Relaxed point defects in Cd2SiO4 (Pnma)

Each is one defect in a periodic cell, named by the atoms that it adds and removes. Nearby atoms may have rearranged, and its site needn't be the most stable one. Unless it was free, the lattice is the bulk crystal's, which may come from another functional.

Cd in place of one O atom (Cd33O63Si16, charge +2), loosely relaxed in r2SCAN:
112
Lattice="0 -6.5573 -10.1036 0 6.5573 -10.1036 11.0444 -6.5573 0" pbc="T T T"
O 1.831 -0.298 -18.689
Si 1.12 -1.653 -18.061
Cd 5.482 -3.274 -17.707
Si 9.977 -4.981 -17.314
O 9.186 -6.288 -16.768
O 9.344 -3.654 -16.62
O 1.098 -1.621 -16.426
O 6.609 -1.639 -16.429
O 5.962 -4.917 -16.194
O 3.691 -3.649 -16.229
O 3.528 0.383 -16.143
Cd 1.209 0.584 -15.807
Si 4.431 -4.945 -15.539
Cd 3.165 -1.753 -15.225
Cd 0.134 3.149 -15.163
Cd 7.823 -4.651 -15.115
Cd 9.667 -6.91 -14.764
Si 6.611 -1.54 -14.804
O 7.46 -6.868 -14.239
O 5.076 -1.558 -14.176
O 7.328 -2.829 -14.076
O 4.474 -4.899 -13.915
O 9.827 -4.864 -13.891
O 1.704 -0.278 -13.756
O 1.852 -2.906 -13.69
O 10.55 -8.366 -13.549
Si 1.077 -1.61 -13.029
Cd 5.531 -6.539 -12.656
Cd 2.424 -4.929 -12.737
Cd 2.402 1.64 -12.664
Cd 5.485 -3.216 -12.642
Cd 5.551 0.067 -12.642
Cd 8.656 -1.648 -12.547
Cd 8.561 -8.335 -12.339
Si 9.893 -4.906 -12.259
O 0.399 1.644 -11.672
O 9.209 -6.271 -11.64
O 0.474 -4.914 -11.65
O 9.228 -10.256 -11.536
O 9.184 -3.619 -11.541
O 6.534 -8.199 -11.365
O 1.096 -1.584 -11.405
O 6.573 -1.613 -11.408
O 1.089 4.898 -11.385
O 3.716 -6.223 -11.157
O 5.986 -4.909 -11.178
O 3.709 -3.602 -11.151
O 3.716 0.358 -11.168
O 5.978 1.682 -11.12
O 3.711 2.968 -11.139
Si 4.467 -4.912 -10.512
Si 4.449 1.659 -10.471
Cd 3.128 -8.188 -10.208
Cd 0.042 -3.258 -10.169
Cd 3.118 -1.6 -10.218
Cd 11.037 -6.549 -10.123
Cd 0.028 3.263 -10.122
Cd 7.92 -4.927 -10.023
Cd 7.944 1.612 -10.031
Si 6.59 -1.631 -9.788
Si 6.599 -8.204 -9.736
O 7.344 -9.515 -9.072
O 5.076 -8.176 -9.075
O 7.355 -6.897 -9.09
O 7.303 -2.956 -9.111
O 5.069 -1.626 -9.123
O 7.348 -0.337 -9.103
O 4.538 -4.921 -8.881
O 9.982 -4.918 -8.858
O 10.179 -11.484 -8.797
O 4.468 1.63 -8.847
O 1.806 -2.937 -8.661
O 10.589 -8.213 -8.618
O 10.64 -1.651 -8.603
O 1.798 -0.335 -8.634
O 1.86 3.613 -8.633
Si 1.068 -1.638 -7.956
Cd 2.524 -4.823 -7.91
Cd 2.419 1.612 -7.696
Cd 5.582 -6.544 -7.588
Cd 5.533 -3.264 -7.59
Cd 8.636 -1.758 -7.64
Cd 5.548 -0.013 -7.6
Cd 8.647 -8.201 -7.525
Si 9.971 -4.94 -7.232
O 9.221 -6.239 -6.559
O 0.46 1.595 -6.59
O 9.264 -3.618 -6.537
O 6.641 -1.676 -6.352
O 1.043 -1.691 -6.334
O 3.69 -3.575 -6.151
O 5.899 -4.964 -6.067
O 3.733 0.297 -6.113
Si 4.373 -4.884 -5.422
Cd 10.99 -6.625 -5.063
Cd 3.112 -1.62 -5.144
Cd 0.1 3.211 -5.072
Cd 7.939 -4.871 -4.997
Si 6.656 -1.635 -4.73
O 5.137 -1.564 -4.079
O 7.332 -6.792 -4.033
O 7.369 -2.92 -3.994
O 4.41 -4.865 -3.801
O 9.988 -4.935 -3.8
O 10.62 -8.295 -3.558
O 1.883 -2.954 -3.577
O 1.794 -0.332 -3.59
Si 1.102 -1.662 -2.909
Cd 5.458 -3.248 -2.561
Si 9.983 -4.965 -2.179
O 9.284 -6.282 -1.486
Cd 0.05 -0.027 -0.041

Cd in place of one O atom (Cd33O63Si16, charge +4), loosely relaxed in r2SCAN:
112
Lattice="0 -6.5573 -10.1036 0 6.5573 -10.1036 11.0444 -6.5573 0" pbc="T T T"
O 1.976 -0.465 -18.724
Si 1.085 -1.694 -18.039
Cd 5.511 -3.298 -17.711
Si 9.907 -5.014 -17.371
O 0.402 1.539 -16.754
O 9.163 -6.314 -16.716
O 9.229 -3.71 -16.636
O 6.603 -1.666 -16.523
O 1.07 -1.678 -16.423
O 3.677 -3.604 -16.198
O 5.956 -4.868 -16.128
O 3.635 0.362 -16.138
Si 4.417 -4.906 -15.516
Cd 10.984 -6.61 -15.202
Cd 3.065 -1.67 -15.158
Cd 7.957 -4.901 -15.088
Si 6.63 -1.631 -14.885
O 7.352 -2.925 -14.193
O 5.098 -1.6 -14.249
O 7.336 -6.808 -14.124
O 10.022 -4.923 -13.965
O 4.41 -4.939 -13.875
O 10.526 -8.238 -13.718
O 1.752 -2.95 -13.691
O 1.749 -0.349 -13.679
Si 0.986 -1.651 -13.03
Cd 2.329 -4.872 -12.781
Cd 5.494 -3.267 -12.811
Cd 2.375 1.577 -12.767
Cd 8.675 -1.642 -12.667
Cd 5.636 0.004 -12.691
Cd 5.659 -6.404 -12.628
Cd 8.631 -8.213 -12.55
Si 9.976 -4.919 -12.344
O 9.2 -6.213 -11.672
O 9.219 -3.608 -11.686
O 9.203 -10.199 -11.623
O 0.433 -4.957 -11.597
O 0.435 1.654 -11.644
O 6.51 -8.135 -11.458
O 6.686 -1.757 -11.52
O 0.908 -1.637 -11.41
O 1.051 4.898 -11.373
O 3.455 -3.671 -11.221
O 6.013 1.671 -11.171
O 3.67 2.724 -11.237
O 5.815 -4.762 -11.052
O 3.912 0.14 -11.139
Si 4.51 1.515 -10.492
Cd 2.897 -1.561 -10.327
Cd 2.905 4.443 -10.254
Cd 7.948 -4.895 -10.2
Si 4.62 -4.051 -10.182
Cd 10.989 -9.842 -10.132
Cd 10.976 -6.523 -10.136
Cd 10.881 -3.265 -10.12
Cd 11.027 -0.014 -10.123
Cd 7.899 1.59 -10.07
Si 6.621 -1.839 -9.911
Si 6.515 -8.171 -9.841
O 5.063 -2.483 -9.598
O 4.934 -8.278 -9.312
O 7.195 -6.813 -9.233
O 6.883 -0.423 -9.17
O 7.259 -9.452 -9.129
O 7.486 -2.961 -9.082
O 9.885 -11.499 -8.892
O 9.901 -4.912 -8.881
O 4.478 1.615 -8.868
O 4.326 -4.807 -8.785
O 1.814 -2.861 -8.707
O 1.776 -0.273 -8.663
O 10.589 -8.181 -8.628
O 10.616 -1.57 -8.595
O 1.693 3.487 -8.604
Cd 4.128 -6.861 -7.978
Si 1.069 -1.583 -7.978
Cd 8.699 -8.482 -7.619
Cd 2.304 -4.634 -7.559
Cd 2.393 1.599 -7.634
Cd 8.632 -1.713 -7.499
Cd 5.551 0.057 -7.533
Cd 5.568 -3.197 -7.426
Si 9.893 -4.972 -7.26
Cd 6.957 -6.176 -7.224
O 9.116 -6.318 -6.69
O 0.36 1.543 -6.591
O 9.138 -3.701 -6.53
O 1.066 -1.66 -6.354
O 6.568 -1.585 -6.306
O 3.727 -3.577 -6.068
O 3.728 0.329 -6.12
O 5.981 -4.839 -5.949
Si 4.417 -4.909 -5.38
Cd 11.037 -6.598 -5.074
Cd 0.042 -3.322 -5.089
Cd 3.11 -1.598 -5.105
Cd 0.001 3.233 -5.106
Cd 7.997 -4.773 -4.735
Si 6.582 -1.554 -4.667
O 7.365 -6.853 -4.164
O 7.3 -2.861 -3.984
O 5.06 -1.528 -4.012
O 10.03 -4.962 -3.79
O 4.437 -4.935 -3.768
O 10.645 -8.199 -3.58
O 1.849 -2.951 -3.584
O 1.872 -0.322 -3.507
Si 1.114 -1.652 -2.904
Cd 5.439 -3.246 -2.565
Si 9.954 -4.954 -2.162
O 9.201 -6.262 -1.503

Cd in place of one O atom (Cd33O63Si16, charge +3, atomic moments summing to 0.6 μB), loosely relaxed in r2SCAN:
112
Lattice="0 -6.5573 -10.1036 0 6.5573 -10.1036 11.0444 -6.5573 0" pbc="T T T"
O 1.965 -0.436 -18.714
Si 1.09 -1.683 -18.041
Cd 5.497 -3.285 -17.711
Si 9.906 -5.01 -17.367
O 9.164 -6.31 -16.71
O 0.399 1.544 -16.746
O 9.227 -3.707 -16.632
O 6.632 -1.677 -16.515
O 1.07 -1.679 -16.424
O 3.662 -3.609 -16.196
O 5.945 -4.872 -16.136
O 3.616 0.364 -16.12
Si 4.408 -4.911 -15.521
Cd 10.992 -6.61 -15.2
Cd 3.075 -1.668 -15.164
Cd 7.946 -4.909 -15.092
Si 6.647 -1.637 -14.88
O 7.369 -2.932 -14.188
O 5.111 -1.61 -14.249
O 7.323 -6.805 -14.113
O 10.022 -4.925 -13.965
O 4.407 -4.94 -13.881
O 10.526 -8.239 -13.717
O 1.753 -2.953 -13.689
O 1.751 -0.354 -13.674
Si 0.987 -1.655 -13.028
Cd 2.344 -4.88 -12.77
Cd 5.514 -3.282 -12.813
Cd 2.372 1.578 -12.766
Cd 8.681 -1.639 -12.656
Cd 5.63 0.002 -12.693
Cd 5.62 -6.429 -12.605
Cd 8.63 -8.212 -12.55
Si 9.977 -4.918 -12.344
O 9.207 -6.214 -11.673
O 9.22 -3.61 -11.685
O 9.204 -10.2 -11.621
O 0.436 -4.947 -11.602
O 0.435 1.656 -11.644
O 6.534 -8.165 -11.471
O 6.694 -1.749 -11.524
O 0.907 -1.639 -11.407
O 1.046 4.901 -11.378
O 3.451 -3.666 -11.214
O 6.004 1.668 -11.17
O 3.652 2.718 -11.233
O 5.815 -4.759 -11.051
O 3.907 0.135 -11.139
Si 4.5 1.513 -10.492
Cd 2.9 -1.564 -10.317
Cd 2.932 4.485 -10.278
Cd 7.942 -4.899 -10.193
Si 4.62 -4.048 -10.18
Cd 10.983 -9.839 -10.126
Cd 10.968 -6.523 -10.135
Cd 10.888 -3.257 -10.12
Cd 7.894 1.582 -10.066
Si 6.539 -8.196 -9.852
Si 6.624 -1.834 -9.915
O 5.067 -2.477 -9.606
O 4.957 -8.296 -9.329
O 7.243 -6.845 -9.258
O 6.883 -0.416 -9.174
O 7.274 -9.476 -9.128
O 7.503 -2.947 -9.092
O 9.888 -11.5 -8.888
O 9.904 -4.904 -8.881
O 4.469 1.61 -8.868
O 4.324 -4.796 -8.781
O 1.803 -2.859 -8.702
O 1.77 -0.269 -8.662
O 10.583 -8.173 -8.625
O 10.618 -1.567 -8.593
O 1.712 3.511 -8.618
Cd 4.14 -6.861 -7.986
Si 1.064 -1.579 -7.975
Cd 8.691 -8.473 -7.613
Cd 2.304 -4.647 -7.57
Cd 2.391 1.611 -7.644
Cd 8.632 -1.706 -7.502
Cd 5.529 0.044 -7.537
Cd 5.582 -3.211 -7.421
Cd 6.926 -6.181 -7.251
Si 9.887 -4.963 -7.261
O 9.101 -6.3 -6.685
O 0.358 1.546 -6.598
O 9.147 -3.686 -6.528
O 1.058 -1.653 -6.352
O 6.577 -1.58 -6.306
O 3.716 -3.58 -6.064
O 3.711 0.326 -6.122
O 5.973 -4.844 -5.923
Si 4.404 -4.91 -5.369
Cd 11.031 -6.595 -5.076
Cd 0.041 -3.32 -5.089
Cd 3.108 -1.604 -5.112
Cd 0.004 3.234 -5.107
Cd 7.99 -4.778 -4.748
Si 6.583 -1.554 -4.667
O 7.377 -6.861 -4.148
O 7.306 -2.859 -3.988
O 5.057 -1.538 -4.021
O 10.026 -4.961 -3.79
O 4.425 -4.934 -3.755
O 10.64 -8.199 -3.584
O 1.844 -2.949 -3.585
O 1.863 -0.322 -3.518
Si 1.109 -1.649 -2.908
Cd 5.432 -3.248 -2.564
Si 9.956 -4.952 -2.161
O 9.209 -6.26 -1.497
Cd 0.003 -0.003 -0.015

Cd in place of one Si atom (Cd33O64Si15, charge -2), loosely relaxed in r2SCAN:
112
Lattice="0 -6.5573 -10.1036 0 6.5573 -10.1036 11.0444 -6.5573 0" pbc="T T T"
O 1.71 -0.321 -18.799
Si 1.022 -1.621 -18.061
Cd 5.513 -3.24 -17.656
Si 9.95 -4.918 -17.323
O 0.441 1.638 -16.7
O 9.226 -6.225 -16.639
O 9.225 -3.61 -16.641
O 3.553 0.006 -16.598
O 6.63 -1.687 -16.4
O 0.948 -1.63 -16.442
O 3.702 -3.615 -16.183
O 5.967 -4.92 -16.147
Si 4.435 -4.917 -15.515
Cd 3.111 -1.634 -15.296
Cd 0.041 0.021 -15.165
Cd 7.935 -4.919 -15.082
Si 6.624 -1.644 -14.78
O 7.33 -6.869 -14.093
O 7.333 -2.97 -14.092
O 5.092 -1.621 -14.143
O 4.447 -4.918 -13.89
O 9.982 -4.921 -13.896
O 1.821 -2.936 -13.696
O 1.824 -0.307 -13.664
O 10.613 -8.183 -13.634
O 4.522 1.637 -13.332
Si 1.107 -1.625 -13.002
Cd 5.509 -6.573 -12.651
Cd 2.4 -4.919 -12.75
Cd 8.646 -8.182 -12.563
Cd 5.511 -3.267 -12.647
Cd 8.648 -1.655 -12.564
Cd 2.452 1.637 -12.58
Cd 5.58 -0.021 -12.504
Si 9.955 -4.92 -12.272
O 0.424 -4.918 -11.674
O 9.21 -10.168 -11.604
O 9.233 -6.227 -11.592
O 9.233 -3.611 -11.594
O 0.441 1.638 -11.626
O 6.628 -8.193 -11.366
O 1.077 -1.639 -11.379
O 6.632 -1.643 -11.368
O 1.077 4.916 -11.381
O 3.699 -6.235 -11.204
O 5.966 -4.92 -11.159
O 3.698 -3.609 -11.204
O 3.673 0.315 -10.947
O 5.964 1.637 -10.913
O 3.67 2.956 -10.948
Si 4.427 -4.922 -10.519
Si 4.418 1.636 -10.331
Cd 11.009 -9.834 -10.141
Cd 3.107 -8.156 -10.123
Cd 3.107 -1.688 -10.121
Cd 0.011 -0.004 -10.112
Cd 0.009 3.28 -10.114
Cd 7.92 -4.919 -9.996
Cd 7.946 1.64 -9.969
Si 6.648 -8.192 -9.736
Si 6.652 -1.642 -9.739
O 5.115 -8.195 -9.123
O 7.395 -6.89 -9.097
O 7.399 -2.945 -9.099
O 5.118 -1.642 -9.128
O 7.366 -9.496 -9.042
O 7.367 -0.339 -9.042
O 4.438 -4.924 -8.922
O 9.961 -11.476 -8.846
O 10.019 -4.919 -8.848
O 1.704 -2.965 -8.696
O 4.454 1.636 -8.7
O 10.54 -8.189 -8.628
O 10.541 -1.647 -8.63
O 1.775 -0.345 -8.587
O 1.773 3.616 -8.587
Si 1.021 -1.663 -7.957
Cd 2.455 -4.919 -7.684
Cd 5.497 -6.548 -7.571
Cd 5.508 -3.297 -7.585
Cd 5.508 -0.046 -7.55
Cd 2.407 1.637 -7.648
Cd 8.623 -8.177 -7.474
Cd 8.625 -1.657 -7.474
Si 9.995 -4.918 -7.222
O 9.291 -6.237 -6.551
O 9.293 -3.597 -6.554
O 0.476 1.638 -6.554
O 3.558 -3.268 -6.515
O 6.288 -4.919 -6.388
O 0.947 -1.654 -6.338
O 6.63 -1.596 -6.297
O 3.7 0.338 -6.077
Cd 4.322 -4.9 -5.277
Cd 3.108 -1.643 -5.195
Cd 11.028 -6.569 -5.052
Cd 0.037 -3.305 -5.061
Cd 11.027 -3.27 -5.05
Cd 7.908 -4.918 -5.019
Si 6.623 -1.639 -4.677
O 7.385 -6.913 -4.003
O 7.385 -2.925 -4
O 5.09 -1.665 -4.041
O 9.944 -4.921 -3.812
O 1.826 -2.975 -3.562
O 1.821 -0.346 -3.594
O 10.614 -8.215 -3.532
Si 1.108 -1.657 -2.9
Cd 5.58 -3.262 -2.398
Si 9.927 -4.919 -2.19
O 9.211 -6.227 -1.499
Cd 11.014 -6.558 -0.037

Cd in place of one Si atom (Cd33O64Si15, charge -1, atomic moments summing to 0.9 μB), loosely relaxed in r2SCAN:
112
Lattice="0 -6.5573 -10.1036 0 6.5573 -10.1036 11.0444 -6.5573 0" pbc="T T T"
O 1.73 -0.322 -18.782
Si 1.034 -1.628 -18.056
Cd 5.527 -3.251 -17.658
Si 9.961 -4.918 -17.32
O 0.454 1.638 -16.693
O 9.232 -6.223 -16.636
O 9.233 -3.612 -16.638
O 3.578 0.03 -16.629
O 6.614 -1.655 -16.409
O 0.984 -1.624 -16.434
O 3.709 -3.613 -16.187
O 5.972 -4.92 -16.142
Si 4.437 -4.918 -15.513
Cd 3.107 -1.654 -15.283
Cd 0.023 0.018 -15.156
Cd 0.022 3.255 -15.155
Cd 7.935 -4.919 -15.074
Si 6.613 -1.624 -14.786
O 5.079 -1.597 -14.151
O 7.322 -6.89 -14.104
O 7.325 -2.948 -14.103
O 4.447 -4.919 -13.89
O 9.972 -4.921 -13.894
O 1.822 -2.938 -13.692
O 1.835 -0.308 -13.675
O 10.616 -8.182 -13.635
O 4.51 1.637 -13.325
Si 1.111 -1.624 -13.003
Cd 5.506 -6.574 -12.658
Cd 2.398 -4.919 -12.744
Cd 5.507 -3.266 -12.656
Cd 8.647 -8.187 -12.569
Cd 8.649 -1.65 -12.57
Cd 2.435 1.637 -12.557
Cd 5.582 -0.026 -12.489
Si 9.946 -4.919 -12.27
O 0.427 -4.918 -11.66
O 9.212 -10.167 -11.604
O 9.226 -6.229 -11.591
O 9.226 -3.609 -11.593
O 0.432 1.638 -11.622
O 6.63 -8.182 -11.362
O 6.633 -1.656 -11.363
O 1.079 -1.633 -11.379
O 1.079 4.91 -11.38
O 3.701 -6.235 -11.198
O 5.969 -4.92 -11.161
O 3.7 -3.607 -11.198
O 3.688 0.315 -10.954
O 3.684 2.954 -10.955
O 5.974 1.637 -10.918
Si 4.431 -4.921 -10.522
Si 4.429 1.636 -10.332
Cd 11.01 -9.827 -10.14
Cd 3.105 -8.165 -10.14
Cd 3.104 -1.679 -10.14
Cd 0.006 -0.003 -10.108
Cd 11.015 -0.009 -10.139
Cd 0.005 3.28 -10.108
Cd 7.924 -4.919 -10.019
Cd 7.957 1.64 -9.97
Si 6.644 -8.191 -9.735
Si 6.646 -1.645 -9.737
O 5.108 -8.195 -9.117
O 7.365 -6.876 -9.075
O 7.368 -2.96 -9.075
O 5.11 -1.646 -9.119
O 7.37 -9.489 -9.042
O 7.37 -0.347 -9.043
O 4.442 -4.921 -8.919
O 9.975 -11.476 -8.843
O 10.002 -4.919 -8.849
O 1.725 -2.963 -8.679
O 4.46 1.635 -8.701
O 10.551 -8.192 -8.617
O 10.552 -1.644 -8.617
O 1.784 -0.344 -8.592
O 1.782 3.616 -8.591
Si 1.033 -1.655 -7.952
Cd 2.422 -4.92 -7.747
Cd 2.408 1.638 -7.65
Cd 5.518 -6.549 -7.612
Cd 5.527 -3.294 -7.619
Cd 5.524 -0.034 -7.551
Cd 8.63 -8.186 -7.471
Cd 8.631 -1.648 -7.47
Si 9.984 -4.918 -7.224
O 9.273 -3.601 -6.55
O 0.466 1.639 -6.562
O 9.273 -6.234 -6.548
O 3.581 -3.296 -6.541
O 6.219 -4.92 -6.372
O 0.983 -1.658 -6.331
O 6.614 -1.628 -6.305
O 3.707 0.335 -6.082
Cd 4.268 -4.905 -5.237
Cd 3.105 -1.623 -5.181
Cd 11.033 -6.565 -5.051
Cd 11.031 -3.272 -5.05
Cd 7.923 -4.918 -5.01
Si 6.612 -1.658 -4.682
O 7.366 -6.888 -4.009
O 7.366 -2.951 -4.007
O 5.077 -1.688 -4.049
O 9.957 -4.92 -3.809
O 1.837 -2.973 -3.572
O 1.822 -0.343 -3.59
O 10.617 -8.215 -3.533
Si 1.112 -1.658 -2.901
Cd 5.583 -3.258 -2.383
Si 9.933 -4.918 -2.187
O 9.214 -6.227 -1.499

Si in place of one O atom (Cd32O63Si17, charge +2), loosely relaxed in r2SCAN:
112
Lattice="0 -6.5573 -10.1036 0 6.5573 -10.1036 11.0444 -6.5573 0" pbc="T T T"
O 1.868 -0.761 -18.878
Si 1.033 -1.896 -18.061
Cd 5.464 -3.252 -17.707
Si 10.054 -4.794 -17.311
O 9.508 -6.164 -16.621
O 9.229 -3.561 -16.627
O 6.632 -1.631 -16.464
O 1.048 -1.702 -16.444
O 3.693 0.281 -16.344
O 5.969 -4.892 -16.163
O 3.699 -3.61 -16.213
Si 4.435 -4.9 -15.518
Cd 3.095 -1.661 -15.276
Cd 7.924 -4.905 -15.084
Cd 0.071 -0.019 -15.13
Cd 10.748 -3.126 -14.947
Si 6.645 -1.588 -14.842
O 7.334 -6.875 -14.161
O 7.422 -2.866 -14.159
O 5.095 -1.627 -14.234
O 9.973 -4.982 -13.909
O 4.44 -4.92 -13.894
O 1.828 -0.348 -13.681
O 10.623 -8.22 -13.583
O 1.849 -2.964 -13.642
Si 1.119 -1.659 -12.969
Cd 5.515 -6.588 -12.704
Cd 5.546 -3.224 -12.743
Cd 5.448 0.046 -12.731
Cd 2.344 1.682 -12.732
Cd 8.602 -8.197 -12.567
Cd 2.432 -4.869 -12.607
Cd 8.56 -1.613 -12.471
Si 9.95 -4.993 -12.275
O 9.248 -6.296 -11.575
O 0.407 -4.895 -11.587
O 9.227 -3.657 -11.649
O 0.436 1.564 -11.63
O 9.188 -10.125 -11.54
O 6.524 -8.21 -11.401
O 6.112 -4.89 -11.368
O 6.547 -1.542 -11.411
O 1.137 -1.656 -11.326
O 1.042 4.905 -11.291
O 3.691 0.345 -11.194
O 5.953 1.641 -11.174
O 3.709 2.935 -11.222
O 3.851 -3.545 -11.089
O 3.775 -6.148 -11.03
Si 4.683 -4.858 -10.557
Si 4.433 1.64 -10.507
Cd 10.972 -9.772 -10.159
Cd 3.207 -1.574 -10.236
Cd 7.952 -4.931 -10.061
Cd 10.96 -3.323 -10.149
Cd 0.051 -0.025 -10.056
Cd 10.99 -0.034 -10.073
Cd 7.894 1.68 -10.025
Si 6.583 -8.193 -9.773
Si 6.651 -1.564 -9.791
O 7.456 -2.868 -9.197
O 7.307 -9.502 -9.077
O 5.068 -8.141 -9.092
O 7.379 -6.905 -9.125
O 5.134 -1.627 -9.094
O 7.358 -0.265 -9.065
O 4.992 -4.915 -8.961
O 4.442 1.643 -8.883
O 10.105 -11.405 -8.817
O 9.96 -4.996 -8.846
O 10.557 -1.698 -8.59
O 1.619 3.284 -8.592
O 10.724 -8.301 -8.524
Cd 2.837 -5.529 -8.532
O 1.964 -0.56 -8.546
Cd 5.799 -3.25 -7.671
Si 1.095 -1.63 -7.671
Cd 8.644 -8.176 -7.562
Cd 5.515 0.04 -7.601
Cd 2.388 1.514 -7.599
Cd 5.725 -6.519 -7.511
Cd 8.67 -1.556 -7.499
Si 9.9 -4.927 -7.22
Si 1.945 -3.756 -7.241
O 9.16 -3.601 -6.576
O 9.114 -6.212 -6.549
O 0.584 -4.543 -6.548
O 0.369 1.619 -6.538
O 6.651 -1.585 -6.369
O 5.723 -4.673 -6.066
O 0.888 -1.38 -6.084
O 3.718 0.331 -6.091
O 3.159 -3.669 -6.042
Si 4.197 -4.922 -5.494
Cd 7.852 -4.857 -5.018
Cd 11.013 -3.271 -5.039
Cd 3.011 -1.469 -4.967
Cd 10.878 -6.421 -4.893
Si 6.618 -1.624 -4.745
O 7.285 -6.79 -4.07
O 5.064 -1.664 -4.147
O 7.327 -2.929 -4.042
O 4.261 -4.893 -3.878
O 9.882 -4.823 -3.739
O 1.694 -2.884 -3.545
O 10.525 -8.058 -3.38
O 1.794 -0.263 -3.423
Si 1.035 -1.576 -2.801
Cd 5.516 -3.307 -2.608
Si 9.909 -4.883 -2.118
O 9.192 -6.192 -1.436
Cd 3.159 -1.75 -0.192

Si in place of one O atom (Cd32O63Si17, charge +4), loosely relaxed in r2SCAN:
112
Lattice="0 -6.5573 -10.1036 0 6.5573 -10.1036 11.0444 -6.5573 0" pbc="T T T"
O 2.322 -0.811 -18.434
Si 1.14 -1.89 -17.928
Cd 5.494 -3.326 -17.614
Si 9.946 -5.006 -17.346
O 9.212 -6.305 -16.677
O 0.443 1.485 -16.713
O 9.27 -3.702 -16.608
O 6.689 -1.748 -16.477
O 1.11 -1.816 -16.33
O 3.689 -3.666 -16.201
O 5.946 -4.964 -16.111
Si 4.41 -4.974 -15.485
Cd 10.95 -6.663 -15.173
Cd 7.939 -4.942 -15.078
Cd 3.087 -1.807 -15.105
Cd 0.007 3.244 -15.138
Si 6.637 -1.709 -14.845
O 5.086 -1.701 -14.259
O 7.308 -6.895 -14.17
O 7.333 -2.991 -14.103
O 9.996 -4.94 -13.962
O 4.402 -4.926 -13.847
O 1.789 -0.39 -13.759
O 10.557 -8.237 -13.631
O 1.77 -2.987 -13.599
Si 1.039 -1.644 -12.989
Cd 5.515 -0.021 -12.761
Cd 2.374 1.561 -12.822
Cd 5.571 -6.499 -12.717
Cd 8.591 -8.158 -12.563
Cd 2.403 -4.86 -12.62
Cd 5.518 -3.285 -12.619
Cd 8.629 -1.609 -12.634
Si 9.956 -4.909 -12.34
O 9.184 -6.195 -11.654
O 9.197 -3.59 -11.696
O 0.426 1.697 -11.67
O 9.205 -10.145 -11.618
O 0.42 -4.946 -11.562
O 6.614 -1.58 -11.475
O 1.033 -1.563 -11.374
O 6.215 -8.137 -11.321
O 3.73 0.3 -11.253
O 3.768 2.842 -11.331
O 1.004 4.937 -11.328
O 5.998 1.608 -11.232
O 3.701 -3.6 -11.076
O 5.797 -5.047 -11.029
Si 4.491 1.564 -10.549
Cd 2.811 4.311 -10.267
Cd 11.019 -9.766 -10.177
Cd 7.895 -4.792 -10.169
Cd 3.111 -1.531 -10.225
Cd 11.005 -6.476 -10.148
Cd 10.786 -3.236 -10.107
Cd 10.812 -0.021 -10.122
Cd 7.888 1.771 -10.072
Si 4.66 -4.407 -10.012
Si 6.703 -1.46 -9.85
Si 6.413 -8.04 -9.733
O 3.638 -5.576 -9.325
O 7.283 -6.784 -9.205
O 7.534 -2.75 -9.227
O 5.163 -1.433 -9.222
O 7.048 -9.39 -9.069
O 7.414 -0.172 -9.124
O 9.962 -11.423 -8.861
O 4.856 -7.876 -8.911
O 9.874 -4.891 -8.865
O 4.465 1.701 -8.93
O 1.782 -2.786 -8.782
O 1.741 -0.238 -8.668
O 10.547 -8.138 -8.628
O 1.621 3.328 -8.618
O 10.769 -1.491 -8.53
Si 3.827 -6.776 -8.248
Si 1.032 -1.541 -7.997
Cd 5.6 -3.284 -7.846
Cd 8.689 -8.479 -7.6
Cd 2.197 -4.459 -7.604
Cd 5.578 0.021 -7.591
Cd 2.431 1.519 -7.592
Cd 8.631 -1.668 -7.519
Cd 6.918 -6.225 -7.184
Si 9.898 -4.943 -7.24
O 4.099 -6.298 -6.696
O 9.101 -6.263 -6.633
O 0.368 1.532 -6.577
O 9.207 -3.629 -6.528
O 1.062 -1.697 -6.375
O 6.558 -1.712 -6.373
O 3.666 -3.704 -6.208
O 3.696 0.276 -6.069
O 6.085 -4.701 -6.009
Si 4.519 -4.959 -5.631
Cd 3.105 -1.681 -5.136
Cd 0.039 -0.036 -5.061
Cd 11.022 -3.357 -5.016
Cd 8.017 -4.824 -4.762
Si 6.583 -1.655 -4.749
O 7.332 -6.9 -4.147
O 4.319 -5.192 -4.057
O 5.057 -1.662 -4.088
O 7.331 -2.907 -3.964
O 10.03 -4.953 -3.777
O 10.637 -8.169 -3.55
O 1.842 -2.923 -3.552
O 1.884 -0.296 -3.452
Si 1.105 -1.615 -2.87
Cd 5.502 -3.322 -2.636
Si 9.952 -4.916 -2.155
O 9.171 -6.213 -1.53
